Relaxed point defects in MgZn7O8 (P3m1)

Each is one defect in a periodic cell, named by the atoms that it adds and removes. Nearby atoms may have rearranged, and its site needn't be the most stable one. Unless it was free, the lattice is the bulk crystal's, which may come from another functional.

One O vacancy (Mg6O47Zn42, charge +2), relaxed in r2SCAN:
95
Lattice="0 0 10.3981 9.7171 5.6102 0 0 11.2203 0" pbc="T T T"
Mg 3.253 5.614 0.015
Mg -0.001 11.204 0.015
Mg 6.463 11.225 0.015
O 0 0.004 1.979
O 1.631 2.799 1.995
O 0 5.637 1.996
O 3.237 5.611 1.98
O 6.476 5.614 1.971
O 1.614 8.419 1.97
O 4.868 8.405 1.967
O 8.085 8.409 1.996
O 3.24 11.224 1.971
O 6.478 11.222 1.98
O 4.849 14.016 1.968
O 8.103 14.028 1.97
Zn 0 3.75 2.146
Zn 6.471 3.736 2.545
Zn 3.247 9.346 2.545
Zn 3.259 3.749 2.586
Zn 4.863 6.545 2.599
Zn 8.093 6.524 2.588
Zn 1.639 6.566 2.591
Zn 0 9.35 2.596
Zn 6.457 9.36 2.587
Zn 1.623 12.135 2.588
Zn 4.852 12.156 2.6
Zn 8.077 12.175 2.591
O 6.479 3.742 4.531
O 3.24 9.351 4.531
O 3.251 3.763 4.576
O 1.643 6.545 4.58
O 4.857 6.544 4.581
O 8.11 6.529 4.578
O 0.001 9.359 4.577
O 6.464 9.374 4.576
O 1.606 12.14 4.577
O 4.859 12.155 4.581
O 8.074 12.153 4.58
Mg 3.252 5.618 5.205
Zn 6.45 5.576 5.187
Zn 4.812 8.407 5.187
Zn 1.635 8.464 5.182
Mg 0 11.211 5.204
Zn 3.266 11.186 5.187
Mg 6.464 11.229 5.206
Zn 4.905 14.02 5.187
Zn 8.085 14.073 5.181
Zn 1.99 2.596 5.352
Zn 0 6.036 5.353
Zn 7.728 8.208 5.351
O 1.614 2.808 7.208
O 4.85 2.806 7.159
O 0 5.613 7.211
O 3.246 5.61 7.161
O 6.488 5.614 7.16
O 1.619 8.406 7.155
O 4.866 8.416 7.159
O 8.103 8.419 7.208
O 0 11.217 7.159
O 3.229 11.223 7.159
O 6.47 11.22 7.161
O 8.098 14.016 7.155
Zn 0 3.746 7.847
Zn 3.27 3.765 7.832
Zn 4.869 6.548 7.804
Zn 8.107 6.505 7.831
Zn 1.666 6.559 7.833
Zn -0.001 9.342 7.799
Zn 3.239 9.348 7.797
Zn 6.445 9.375 7.833
Zn 1.61 12.114 7.831
Zn 4.847 12.158 7.805
Zn 8.05 12.17 7.832
Zn 6.477 14.959 7.796
O 0 3.742 9.846
O 3.251 3.758 9.792
O 1.645 6.54 9.792
O 4.854 6.53 9.772
O 8.114 6.528 9.791
O 3.241 9.343 9.767
O -0.001 9.359 9.77
O 6.468 9.369 9.792
O 1.602 12.137 9.79
O 4.861 12.141 9.773
O 8.072 12.151 9.792
O 6.477 14.956 9.766
Zn 1.672 2.775 10.362
Zn 6.474 5.605 10.388
Zn 0 5.674 10.363
Zn 1.612 8.422 10.387
Zn 4.857 8.392 10.384
Zn 8.045 8.386 10.363
Zn 3.242 11.214 10.387
Zn 4.863 14.003 10.384
Zn 8.104 14.033 10.387

One Mg vacancy (Mg5O48Zn42, charge -2), relaxed in r2SCAN:
95
Lattice="0 0 10.3981 9.7171 5.6102 0 0 11.2203 0" pbc="T T T"
Mg 3.24 5.61 0.021
Mg 6.48 11.219 0.021
O 1.627 2.829 1.966
O 0.002 5.618 1.983
O 3.24 5.609 1.984
O 6.454 5.602 1.967
O 1.64 8.396 1.966
O 4.869 8.41 1.982
O 8.093 8.441 1.966
O 3.266 11.211 1.965
O 6.479 11.22 1.985
O 4.852 14.021 1.984
O 8.079 14.005 1.966
Zn 8.065 6.565 2.548
Zn 0.001 9.313 2.54
Zn 1.651 12.17 2.541
Zn 0.002 3.739 2.587
Zn 3.24 3.738 2.609
O 9.715 5.609 2.576
Zn 1.619 6.545 2.61
Zn 4.859 6.546 2.608
Zn 3.241 9.349 2.587
Zn 6.479 9.349 2.609
Zn 4.858 12.156 2.61
Zn 8.1 12.154 2.61
Zn 6.48 14.96 2.589
O 0.003 3.757 4.568
O 3.248 3.767 4.586
O 1.642 6.525 4.586
O 4.831 6.537 4.584
O 8.02 6.591 4.576
O 0.001 9.26 4.571
O 3.254 9.342 4.568
O 6.472 9.378 4.585
O 4.886 12.147 4.586
O 8.078 12.134 4.586
O 1.697 12.198 4.571
O 6.465 14.95 4.57
Mg 0 -0.001 4.87
Zn 1.625 2.805 5.199
Zn 0.002 5.631 5.203
Mg 3.24 5.609 5.224
Zn 6.474 5.611 5.199
Zn 1.621 8.411 5.2
Zn 4.878 8.404 5.202
Zn 8.097 8.42 5.2
Zn 3.243 11.221 5.2
Mg 6.479 11.22 5.224
Zn 4.841 14.013 5.204
Zn 8.1 14.02 5.2
O 0.001 0 6.939
O 1.61 2.818 7.165
O 4.845 2.796 7.183
O 0.002 5.629 7.182
O 3.24 5.609 7.183
O 6.473 5.593 7.165
O 1.637 8.419 7.166
O 4.876 8.406 7.182
O 8.111 8.43 7.165
O 3.246 11.203 7.166
O 6.479 11.221 7.183
O 8.083 14.03 7.167
Zn 1.544 0.891 7.785
Zn 0.002 3.747 7.808
Zn 3.218 3.725 7.826
Zn 6.475 3.737 7.808
Zn 4.883 6.533 7.825
Zn 8.174 6.503 7.782
Zn 1.62 6.572 7.825
Zn 3.245 9.347 7.808
Zn 6.502 9.337 7.825
Zn 0.001 9.441 7.791
Zn 4.835 12.143 7.826
Zn 8.1 12.182 7.825
O 1.748 1.009 9.679
O 7.971 6.619 9.678
O 0.002 9.202 9.685
O 0.002 3.777 9.782
O 3.242 3.773 9.794
O 1.649 6.528 9.793
O 4.832 6.528 9.794
O 3.273 9.331 9.782
O 6.48 9.383 9.793
O 4.889 12.139 9.795
O 8.072 12.137 9.794
O 6.449 14.942 9.782
Zn 1.598 2.762 10.366
Zn 0.002 5.648 10.387
Zn 6.53 5.61 10.367
Zn 4.895 8.395 10.385
Zn 8.124 8.372 10.366
Zn 1.598 8.457 10.366
Zn 3.191 11.221 10.364
Zn 4.828 14.006 10.387
Zn 8.123 14.065 10.366

One Mg vacancy (Mg5O48Zn42, charge -1, atomic moments summing to 0.9 μB), relaxed in r2SCAN:
95
Lattice="0 0 10.3981 9.7171 5.6102 0 0 11.2203 0" pbc="T T T"
Mg 3.241 5.615 0.017
Mg 6.48 11.216 0.017
O 1.628 2.824 1.963
O 0.002 5.614 1.98
O 3.24 5.613 1.978
O 6.46 5.607 1.961
O 1.632 8.403 1.962
O 4.864 8.413 1.981
O 8.095 8.431 1.961
O 3.26 11.215 1.964
O 6.48 11.216 1.978
O 4.856 14.023 1.98
O 8.085 14.008 1.96
Zn 1.651 0.952 2.563
Zn 0.003 3.737 2.592
Zn 3.242 3.742 2.607
O 9.714 5.608 2.574
Zn 1.619 6.546 2.609
Zn 4.859 6.546 2.609
Zn 8.062 6.563 2.575
Zn 6.48 9.348 2.61
Zn 3.237 9.352 2.593
Zn 4.862 12.156 2.608
Zn 8.099 12.152 2.609
Zn 9.714 14.92 2.571
Zn 6.482 14.961 2.591
O 0.002 3.756 4.572
O 3.245 3.767 4.583
O 1.642 6.529 4.586
O 4.835 6.536 4.585
O 8.023 6.59 4.596
O 0.002 9.264 4.592
O 3.253 9.342 4.573
O 6.476 9.376 4.586
O 4.885 12.145 4.584
O 8.078 12.137 4.585
O 1.693 12.196 4.586
O 6.466 14.952 4.571
Mg 0 0 4.876
Zn 1.627 2.808 5.197
Zn 0.002 5.634 5.194
Mg 3.24 5.609 5.22
Zn 6.47 5.609 5.2
Zn 1.625 8.409 5.2
Zn 4.88 8.404 5.194
Zn 8.097 8.424 5.201
Zn 3.246 11.223 5.198
Mg 6.479 11.22 5.22
Zn 4.838 14.012 5.193
Zn 8.095 14.017 5.2
O 9.714 5.608 6.957
O 1.611 2.815 7.169
O 4.848 2.798 7.178
O 0.001 5.625 7.18
O 3.24 5.612 7.185
O 6.479 5.599 7.176
O 1.633 8.422 7.177
O 4.873 8.408 7.18
O 8.111 8.422 7.178
O 3.243 11.206 7.171
O 6.479 11.218 7.186
O 8.088 14.03 7.174
Zn 0.007 3.75 7.803
Zn 3.225 3.726 7.819
Zn 4.879 6.537 7.816
Zn 8.17 6.507 7.761
Zn 1.618 6.565 7.817
Zn 3.25 9.348 7.803
Zn 6.496 9.338 7.816
Zn 0.004 9.429 7.764
Zn 1.556 12.117 7.767
Zn 4.84 12.149 7.819
Zn 8.102 12.176 7.817
Zn 6.473 14.955 7.803
O 1.731 1 9.675
O 7.979 6.613 9.67
O 9.714 14.814 9.669
O 0.004 3.766 9.781
O 3.24 3.772 9.791
O 1.641 6.544 9.79
O 4.845 6.536 9.79
O 3.261 9.339 9.781
O 6.488 9.364 9.79
O 4.88 12.137 9.791
O 8.079 12.14 9.79
O 6.458 14.947 9.783
Zn 1.607 2.765 10.37
Zn 0.005 5.638 10.392
Zn 6.515 5.609 10.37
Zn 4.882 8.405 10.392
Zn 8.124 8.379 10.374
Zn 1.597 8.455 10.374
Zn 3.192 11.226 10.373
Zn 4.832 14.008 10.389
Zn 8.117 14.051 10.369

One interstitial O atom (Mg6O49Zn42, charge -2), loosely relaxed in r2SCAN:
97
Lattice="0 0 10.3981 9.7171 5.6102 0 0 11.2203 0" pbc="T T T"
Mg 3.261 5.583 0.003
Zn 1.575 8.397 0.004
Mg 9.697 16.808 0.006
Mg 6.481 11.367 0.113
Zn 4.954 13.967 0.084
Zn 8.007 13.975 0.088
O 6.482 13.115 1.054
O 0.082 0.061 1.961
O 1.512 2.846 1.969
O 6.473 5.543 1.972
O 3.15 5.669 1.957
O 4.851 8.306 1.972
O 8.104 8.304 1.97
O 1.722 8.456 1.977
O 3.283 11.248 1.973
O 9.67 11.247 1.969
O 6.48 10.926 2.142
O 4.565 2.946 2.159
O 8.382 14.179 2.164
Zn 6.471 14.781 2.441
Zn 4.983 12.238 2.476
Zn 7.976 12.25 2.473
Zn 1.689 1.003 2.597
Zn 4.834 6.44 2.597
Zn 8.111 6.439 2.599
Zn 1.545 6.609 2.6
Zn 3.34 9.383 2.594
Zn 9.614 9.382 2.592
Zn 3.02 3.859 2.694
Zn 6.479 9.125 2.681
Zn 0.211 9.47 2.697
O 4.872 12.149 4.516
O 8.086 12.155 4.516
O 6.473 14.946 4.496
O 1.609 0.953 4.585
O 4.821 6.52 4.584
O 8.124 6.511 4.587
O 1.626 6.565 4.588
O 3.268 9.347 4.584
O 9.688 9.342 4.582
O 3.158 3.799 4.668
O 6.483 9.269 4.656
O 0.08 9.409 4.673
Zn 4.826 2.811 5.061
Zn 6.467 5.575 5.122
Zn 3.262 11.248 5.141
Mg 6.481 11.19 5.062
Zn 9.692 11.246 5.138
Zn 8.123 14.04 5.066
Zn 1.587 2.808 5.242
Mg 3.213 5.636 5.25
Zn 1.654 8.421 5.248
Zn 4.859 8.376 5.244
Zn 8.104 8.369 5.248
Mg 0.021 0.027 5.251
O 6.481 11.212 7.043
O 0.031 5.595 7.12
O 6.478 5.636 7.103
O 3.218 11.207 7.121
O 4.855 14.018 7.067
O 8.107 14.02 7.072
O 1.623 2.794 7.218
O 3.25 5.608 7.207
O 9.711 5.609 7.208
O 1.624 8.413 7.223
O 4.866 8.417 7.22
O 8.096 8.412 7.224
Zn 4.873 12.152 7.717
Zn 8.09 12.15 7.716
Zn 6.479 14.95 7.695
Zn 3.287 3.707 7.813
Zn 0.003 3.752 7.814
Zn 1.613 6.534 7.82
Zn 4.884 6.537 7.821
Zn 8.074 6.528 7.823
Zn 3.247 9.369 7.817
Zn 6.48 9.409 7.823
Zn 1.635 12.137 7.821
Zn 9.675 14.932 7.818
O 6.48 3.855 9.618
O 4.793 12.077 9.646
O 8.167 12.082 9.644
O 0.025 3.721 9.783
O 3.299 3.713 9.789
O 1.657 6.521 9.786
O 4.845 6.567 9.788
O 8.11 6.567 9.791
O 3.21 9.331 9.785
O 6.474 9.44 9.801
O 1.587 12.132 9.788
O 9.664 14.938 9.794
Zn 1.665 2.793 10.394
Zn 0.007 5.615 10.381
Zn 6.476 5.622 10.387
Zn 4.876 8.447 10.393
Zn 8.074 8.451 10.392
Zn 3.236 11.22 10.387

One interstitial O atom (Mg6O49Zn42, charge -1, atomic moments summing to 0.9 μB), relaxed in r2SCAN:
97
Lattice="0 0 10.3981 9.7171 5.6102 0 0 11.2203 0" pbc="T T T"
Zn 4.925 14.022 0.037
Zn 8.042 14.009 0.031
Mg 6.484 11.363 0.102
O 6.483 13.206 1.018
O 1.535 2.816 1.969
O 6.477 5.54 1.965
O 3.184 5.633 1.957
O 4.858 8.329 1.97
O 8.093 8.328 1.968
O 1.7 8.424 1.967
O 0.053 11.242 1.959
O 3.264 11.223 1.978
O 9.69 11.219 1.976
O 4.604 2.878 2.087
O 6.473 10.998 2.112
O 8.344 14.094 2.089
Zn 4.928 12.187 2.539
Zn 8.023 12.179 2.535
Zn 6.471 14.822 2.48
Zn 1.663 0.967 2.603
Zn 4.847 6.465 2.595
Zn 8.105 6.464 2.596
Zn 1.573 6.573 2.602
Zn 3.313 9.355 2.599
Zn 9.636 9.352 2.599
Zn 3.056 3.817 2.67
Zn 6.476 9.179 2.673
Zn 0.179 9.424 2.667
O 4.868 12.143 4.545
O 8.085 12.139 4.541
O 6.472 14.937 4.495
O 1.61 0.934 4.586
O 3.181 3.776 4.633
O 1.622 6.549 4.586
O 4.826 6.521 4.576
O 8.121 6.513 4.578
O 3.257 9.34 4.585
O 6.481 9.29 4.646
O 9.699 9.335 4.585
O 0.048 9.381 4.631
Zn 4.831 2.803 5.108
Zn 6.468 5.583 5.124
Mg 6.476 11.191 5.122
Zn 8.11 14.019 5.104
Mg 0.011 0.007 5.232
Zn 1.599 2.793 5.236
Mg 3.22 5.623 5.232
Zn 1.639 8.41 5.235
Zn 4.86 8.377 5.238
Zn 8.101 8.372 5.239
Zn 3.253 11.231 5.172
Zn 9.7 11.229 5.168
O 4.85 2.808 7.096
O 0.021 5.6 7.147
O 6.478 5.64 7.103
O 6.48 11.23 7.094
O 8.101 14.02 7.094
O 1.622 2.796 7.212
O 3.249 5.615 7.191
O 1.62 8.415 7.211
O 4.868 8.423 7.213
O 8.096 8.417 7.216
O 3.231 11.217 7.151
O 9.712 16.825 7.192
Zn 6.477 3.748 7.698
Zn 8.099 12.153 7.748
Zn 0.002 3.748 7.813
Zn 3.264 3.728 7.804
Zn 1.616 6.537 7.814
Zn 4.88 6.545 7.812
Zn 8.082 6.535 7.811
Zn 3.246 9.363 7.809
Zn 6.483 9.402 7.822
Zn 1.625 12.138 7.816
Zn 4.87 12.167 7.753
Zn 9.683 14.939 7.809
O 6.484 3.864 9.629
O 4.803 12.13 9.702
O 8.167 12.117 9.694
O 1.593 0.921 9.785
O 0.026 3.733 9.783
O 3.29 3.734 9.783
O 1.656 6.53 9.782
O 4.846 6.58 9.782
O 8.112 6.581 9.783
O 3.219 9.348 9.78
O 6.475 9.455 9.8
O 9.674 14.953 9.788
Zn 1.658 2.798 10.389
Zn 0.025 5.614 10.387
Mg 3.263 5.604 10.394
Mg 9.698 5.606 10.395
Zn 6.478 5.653 10.376
Zn 1.593 8.403 10.385
Zn 4.878 8.458 10.389
Zn 8.075 8.465 10.387
Zn 3.23 11.225 10.39

One interstitial Mg atom (Mg7O48Zn42, charge +2), relaxed in r2SCAN:
97
Lattice="0 0 10.3981 9.7171 5.6102 0 0 11.2203 0" pbc="T T T"
Zn 4.842 14.012 0.047
Zn 1.631 2.8 0.052
Zn 3.24 11.231 0.054
O 3.241 5.821 1.878
O 6.662 11.116 1.877
O 9.525 16.718 1.88
O 0.079 5.582 1.972
O 6.396 5.574 1.968
O 8.165 8.361 1.972
O 1.607 8.498 1.972
O 4.874 8.498 1.973
O 8.027 13.971 1.968
O 1.747 2.725 2.111
O 4.721 2.725 2.106
O 3.232 11.371 2.111
Zn 1.332 0.773 2.437
Zn 3.238 4.058 2.429
Zn 5.131 11.991 2.431
Zn 0.043 3.717 2.602
Zn 7.991 6.511 2.609
Zn 1.602 6.644 2.61
Zn 4.883 6.644 2.612
Zn 6.557 9.285 2.609
Zn 3.24 9.399 2.601
Zn 8.195 12.126 2.612
Zn 6.43 14.931 2.596
Zn 9.636 14.883 2.609
Mg 3.233 1.867 3.493
O 1.706 0.988 4.502
O 3.238 3.635 4.5
O 4.767 12.204 4.497
O 1.637 6.508 4.575
O 4.845 6.505 4.576
O 8.138 6.543 4.572
O 3.237 9.328 4.573
O 0.019 9.385 4.573
O 6.456 9.384 4.574
O 9.696 9.359 4.573
O 8.057 12.161 4.576
O 6.491 14.966 4.567
Mg 0.051 0.028 5.191
Mg 3.24 5.55 5.188
Zn 6.506 5.622 5.191
Zn 1.607 8.384 5.191
Zn 4.866 8.382 5.19
Zn 8.065 8.419 5.191
Zn 9.692 11.243 5.19
Mg 6.427 11.25 5.189
Zn 8.123 14.04 5.191
Zn 1.51 2.868 5.338
Zn 4.959 2.865 5.334
Zn 3.238 11.096 5.337
O 0.037 0.021 7.155
O 0 5.593 7.16
O 3.241 5.574 7.154
O 6.482 5.595 7.162
O 1.633 8.423 7.161
O 4.845 8.423 7.16
O 8.112 8.42 7.162
O 6.449 11.238 7.153
O 8.088 14.035 7.162
O 1.628 2.803 7.258
O 3.242 11.227 7.256
O 4.858 14.024 7.254
Zn 1.614 6.547 7.759
Zn 4.865 6.549 7.76
Zn 8.099 6.545 7.763
Zn 6.477 9.344 7.759
Zn 0.002 9.351 7.762
Zn 8.105 12.158 7.76
Zn 3.246 3.75 7.885
Zn 3.239 9.324 7.855
Zn 9.695 9.362 7.855
Zn 1.616 12.152 7.888
Zn 4.87 12.154 7.884
Zn 6.504 14.974 7.857
O 8.077 6.535 9.736
O 1.617 6.573 9.733
O 4.863 6.571 9.734
O 6.502 9.333 9.734
O 8.122 12.144 9.734
O 9.699 14.946 9.735
O 0.026 3.729 9.831
O 3.243 9.377 9.832
O 6.453 14.944 9.833
O 1.59 0.918 9.88
O 3.239 3.776 9.877
O 4.888 12.134 9.875
Mg 9.646 5.568 10.317
Mg 3.239 5.694 10.314
Mg 6.55 11.177 10.313
Zn 0.023 5.632 10.379
Zn 6.459 5.628 10.375
Zn 1.597 8.427 10.378
Zn 4.89 8.423 10.38
Zn 8.098 8.388 10.379
Zn 8.106 13.998 10.376

One interstitial Zn atom (Mg6O48Zn43, charge +2), relaxed in r2SCAN:
97
Lattice="0 0 10.3981 9.7171 5.6102 0 0 11.2203 0" pbc="T T T"
Zn 1.626 2.801 0.024
Zn 3.239 11.228 0.025
Zn 4.855 14.02 0.026
O 3.237 5.779 1.897
O 6.626 11.133 1.895
O 9.558 16.737 1.891
O 0.061 5.591 1.969
O 6.415 5.59 1.968
O 8.149 8.376 1.967
O 1.614 8.478 1.967
O 4.873 8.476 1.969
O 8.051 13.98 1.968
O 1.705 2.749 2.074
O 4.774 2.756 2.071
O 3.234 11.325 2.075
Zn 1.379 0.8 2.426
Zn 3.241 3.996 2.424
Zn 5.085 12.027 2.426
Zn 0.02 3.733 2.596
Zn 8.015 6.527 2.602
Zn 1.6 6.625 2.608
Zn 4.876 6.625 2.609
Zn 6.538 9.292 2.608
Zn 3.243 9.374 2.595
Zn 8.176 12.13 2.609
Zn 9.663 14.896 2.602
Zn 6.463 14.951 2.591
Zn 3.227 13.082 3.598
O 1.679 0.97 4.537
O 3.238 3.657 4.537
O 4.788 12.193 4.534
O 1.631 6.51 4.574
O 4.844 6.507 4.575
O 8.134 6.545 4.569
O 3.236 9.317 4.567
O 0.017 9.379 4.569
O 6.454 9.377 4.574
O 9.689 9.363 4.568
O 8.058 12.159 4.574
O 6.499 14.971 4.563
Mg 3.236 5.574 5.188
Zn 6.503 5.629 5.187
Zn 1.602 8.381 5.19
Zn 4.869 8.378 5.19
Zn 8.061 8.417 5.19
Mg 0.025 11.233 5.194
Mg 6.447 11.235 5.189
Zn 9.691 11.246 5.19
Zn 8.126 14.033 5.188
Zn 1.487 2.873 5.348
Zn 4.98 2.88 5.348
Zn 3.24 11.069 5.345
O 3.24 5.58 7.15
O 0.03 0.016 7.155
O -0.001 5.598 7.16
O 6.482 5.601 7.159
O 1.631 8.421 7.16
O 4.848 8.421 7.16
O 8.108 8.421 7.16
O 6.454 11.235 7.15
O 8.092 14.032 7.159
O 1.625 2.805 7.261
O 3.242 11.223 7.258
O 4.861 14.026 7.262
Zn 6.514 3.76 7.848
Zn 1.615 6.545 7.765
Zn 4.864 6.548 7.766
Zn 8.098 6.549 7.769
Zn 0.004 9.348 7.769
Zn 6.476 9.346 7.766
Zn 9.688 9.367 7.849
Zn 8.102 12.159 7.768
Zn 3.244 3.756 7.879
Zn 3.24 9.316 7.851
Zn 1.612 12.15 7.879
Zn 4.875 12.15 7.878
O 8.081 6.538 9.741
O 1.62 6.566 9.738
O 4.859 6.564 9.739
O 6.497 9.339 9.739
O 8.114 12.145 9.741
O 9.704 14.948 9.741
O 0.019 3.734 9.821
O 6.466 3.732 9.82
O 3.244 9.369 9.822
O 1.59 0.918 9.866
O 3.241 3.773 9.866
O 4.888 12.138 9.864
Mg 3.238 5.683 10.33
Mg 6.541 11.182 10.329
Mg 9.652 16.792 10.327
Zn 0.019 5.633 10.379
Zn 6.462 5.631 10.377
Zn 1.6 8.422 10.377
Zn 4.889 8.419 10.38
Zn 8.095 8.393 10.377
Zn 8.108 14 10.378

O in place of one Mg atom (Mg5O49Zn42, charge +2), loosely relaxed in r2SCAN:
96
Lattice="0 0 10.3981 9.7171 5.6102 0 0 11.2203 0" pbc="T T T"
O 9.249 5.545 0.008
Zn 4.862 8.417 0.017
Zn 8.07 14.008 -0.001
Zn 6.342 5.503 0.066
Zn 8.156 8.543 0.063
O 1.625 2.843 1.967
O 4.855 2.814 1.968
O 3.231 5.637 1.956
O 6.462 5.613 2
O 1.604 8.439 1.953
O 4.855 8.423 1.991
O 8.095 8.41 1.986
O 3.243 11.228 1.966
O 6.476 11.216 1.956
O 9.713 11.221 1.968
O 8.088 14.025 1.967
O 9.688 5.658 2.168
Zn 1.633 0.972 2.544
Zn 0.012 3.753 2.62
Zn 3.248 3.771 2.603
Zn 1.61 6.569 2.597
Zn 4.836 6.559 2.624
Zn 3.228 9.363 2.598
Zn 6.466 9.365 2.622
Zn 8.092 12.149 2.601
Zn 4.863 12.161 2.6
Zn 6.474 14.947 2.618
Zn 9.702 14.973 2.564
Zn 8.049 6.565 2.664
O 1.631 0.95 4.532
O 6.465 3.746 4.591
O 3.23 3.768 4.577
O 1.621 6.546 4.573
O 4.842 6.542 4.599
O 8.079 6.552 4.642
O 3.237 9.351 4.573
O 6.481 9.367 4.596
O 9.705 9.356 4.592
O 4.866 12.154 4.575
O 8.073 12.151 4.575
O 9.711 14.953 4.554
Mg 0.021 11.219 5.103
Zn 1.627 2.804 5.181
Zn 4.827 2.801 5.185
Mg 3.224 5.62 5.212
Zn 6.454 5.61 5.223
Zn 1.611 8.414 5.179
Zn 4.865 8.42 5.191
Zn 8.085 8.43 5.224
Zn 3.237 11.233 5.175
Mg 6.468 11.228 5.212
Zn 9.706 11.248 5.181
Zn 8.098 14.021 5.177
O 0.047 11.211 7.081
O 3.235 11.219 7.149
O 1.62 2.797 7.156
O 4.846 2.8 7.171
O 3.235 5.616 7.184
O 6.497 5.609 7.233
O 1.617 8.428 7.167
O 4.861 8.415 7.177
O 8.108 8.393 7.234
O 6.475 11.21 7.184
O 9.716 11.228 7.168
O 8.094 14.025 7.161
Zn 8.161 6.504 7.627
Zn 9.712 14.975 7.738
Zn 3.231 3.737 7.801
Zn 0.023 3.753 7.773
Zn 1.614 6.561 7.796
Zn 4.852 6.553 7.803
Zn 6.472 9.344 7.806
Zn 3.242 9.359 7.785
Zn 1.614 12.144 7.811
Zn 4.844 12.148 7.797
Zn 8.097 12.155 7.799
Zn 6.468 14.932 7.787
O 1.769 1.033 9.709
O 9.65 14.932 9.691
O 0.027 3.753 9.76
O 3.249 3.791 9.779
O 4.87 6.548 9.787
O 1.612 6.606 9.775
O 6.514 9.308 9.793
O 3.251 9.353 9.766
O 4.872 12.128 9.773
O 8.082 12.142 9.777
O 6.454 14.929 9.769
O 8.251 6.267 9.872
Zn 1.647 2.808 10.391
Zn 0.012 5.648 10.385
Mg 3.216 5.652 10.388
Zn 1.602 8.489 10.382
Zn 3.221 11.223 10.39
Mg 6.475 11.201 10.388
Zn 4.817 13.987 10.381

O in place of one Mg atom (Mg5O49Zn42, charge -2), loosely relaxed in r2SCAN:
96
Lattice="0 0 10.3981 9.7171 5.6102 0 0 11.2203 0" pbc="T T T"
Mg 3.261 5.602 0.028
Zn 4.904 8.387 0.003
Mg 6.466 11.25 0.027
Zn 6.464 5.527 0.063
O 8.502 5.958 0.26
O 1.627 2.821 1.968
O 0.002 5.615 1.981
O 3.237 5.603 1.987
O 1.652 8.377 1.969
O 4.87 8.403 1.99
O 8.098 8.462 1.955
O 3.275 11.206 1.955
O 6.481 11.208 1.986
O 4.852 14.006 1.984
O 8.085 14.011 1.964
O 6.379 5.582 2.05
Zn 8.15 6.493 2.307
Zn 0.01 3.737 2.602
Zn 3.246 3.736 2.609
Zn 1.623 6.527 2.616
Zn 0.018 9.281 2.572
Zn 3.243 9.349 2.583
Zn 6.481 9.335 2.624
Zn 4.864 12.144 2.609
Zn 1.678 12.172 2.561
Zn 8.098 12.153 2.6
Zn 6.479 14.941 2.614
Zn 4.828 6.555 2.666
O 0.069 11.175 2.677
O 8.028 6.588 4.529
O 0.007 3.758 4.578
O 3.253 3.765 4.584
O 1.647 6.51 4.589
O 4.818 6.544 4.635
O 0.013 9.23 4.603
O 3.27 9.339 4.561
O 6.469 9.379 4.597
O 4.892 12.141 4.583
O 8.083 12.126 4.575
O 1.716 12.203 4.593
O 6.469 14.933 4.59
Mg 0.002 11.212 4.819
Zn 1.631 2.807 5.201
Zn 0 5.633 5.206
Mg 3.238 5.597 5.245
Zn 6.492 5.615 5.154
Zn 1.65 8.398 5.193
Zn 4.881 8.409 5.231
Zn 8.097 8.396 5.166
Zn 3.253 11.212 5.201
Mg 6.486 11.222 5.222
Zn 4.839 14.006 5.204
Zn 8.104 14.004 5.206
O 0.02 11.207 6.923
O 1.613 2.82 7.166
O 4.837 2.799 7.182
O 0.001 5.637 7.186
O 3.247 5.602 7.201
O 6.488 5.598 7.151
O 1.668 8.406 7.152
O 4.883 8.403 7.207
O 8.108 8.437 7.158
O 3.26 11.196 7.163
O 6.489 11.238 7.179
O 8.085 14.025 7.167
Zn 8.187 6.505 7.644
Zn 3.218 3.723 7.846
Zn 0.008 3.753 7.793
Zn 4.893 6.523 7.827
Zn 1.625 6.572 7.831
Zn 3.249 9.347 7.815
Zn 0.025 9.416 7.752
Zn 6.496 9.363 7.805
Zn 1.561 12.107 7.765
Zn 4.84 12.15 7.821
Zn 6.476 14.957 7.784
Zn 8.105 12.19 7.854
O 7.842 6.83 9.564
O 0.047 9.107 9.621
O 1.768 12.24 9.654
O 0.032 3.81 9.769
O 3.251 3.766 9.811
O 1.684 6.516 9.792
O 4.863 6.517 9.803
O 3.289 9.324 9.786
O 6.451 9.423 9.777
O 4.877 12.137 9.785
O 8.07 12.146 9.817
O 6.447 14.921 9.757
Zn 1.599 2.757 10.37
Zn 0.022 5.695 10.389
Zn 1.626 8.438 10.374
Zn 8.116 8.576 10.393
Zn 3.186 11.214 10.359
Zn 4.83 13.99 10.391
Zn 8.149 14.115 10.364
